Relaxed crystal structures

SrMgCl4 (I41/a), relaxed in r2SCAN+rVV10:
{"group": "I4_1/a", "origin": 2, "cell": {"a": 6.589, "c": 14.181}, "sites": [["Sr", "4a", 0, 0.25, 0.125], ["Mg", "4b", 0, 0.25, 0.625], ["Cl", "16f", 0.1658, 0.01, 0.2904]]}

LiLaCl4 (I41/a), relaxed in r2SCAN+rVV10:
{"group": "I4_1/a", "origin": 2, "cell": {"a": 6.554, "c": 13.62}, "sites": [["La", "4a", 0, 0.25, 0.125], ["Li", "4b", 0, 0.25, 0.625], ["Cl", "16f", 0.1654, 0.0235, 0.2934]]}

BaCaCl4 (I41/a), relaxed in r2SCAN+rVV10:
{"group": "I4_1/a", "origin": 2, "cell": {"a": 7.029, "c": 14.108}, "sites": [["Ba", "4a", 0, 0.25, 0.125], ["Ca", "4b", 0, 0.25, 0.625], ["Cl", "16f", 0.2208, -0.0144, 0.2664]]}

RbTlCl4 (I41/a), relaxed in r2SCAN+rVV10:
{"group": "I4_1/a", "origin": 2, "cell": {"a": 7.07, "c": 15.245}, "sites": [["Rb", "4a", 0, 0.25, 0.125], ["Tl", "4b", 0, 0.25, 0.625], ["Cl", "16f", 0.1685, -0.0129, 0.2867]]}

BaZnCl4 (I41/a), relaxed in r2SCAN+rVV10:
{"group": "I4_1/a", "origin": 2, "cell": {"a": 6.63, "c": 14.967}, "sites": [["Ba", "4a", 0, 0.25, 0.125], ["Zn", "4b", 0, 0.25, 0.625], ["Cl", "16f", 0.1464, -0.0004, 0.2934]]}

SrCaCl4 (I41/a), relaxed in r2SCAN+rVV10:
{"group": "I4_1/a", "origin": 2, "cell": {"a": 6.817, "c": 13.607}, "sites": [["Sr", "4a", 0, 0.25, 0.125], ["Ca", "4b", 0, 0.25, 0.625], ["Cl", "16f", 0.244, -0.0087, 0.2542]]}
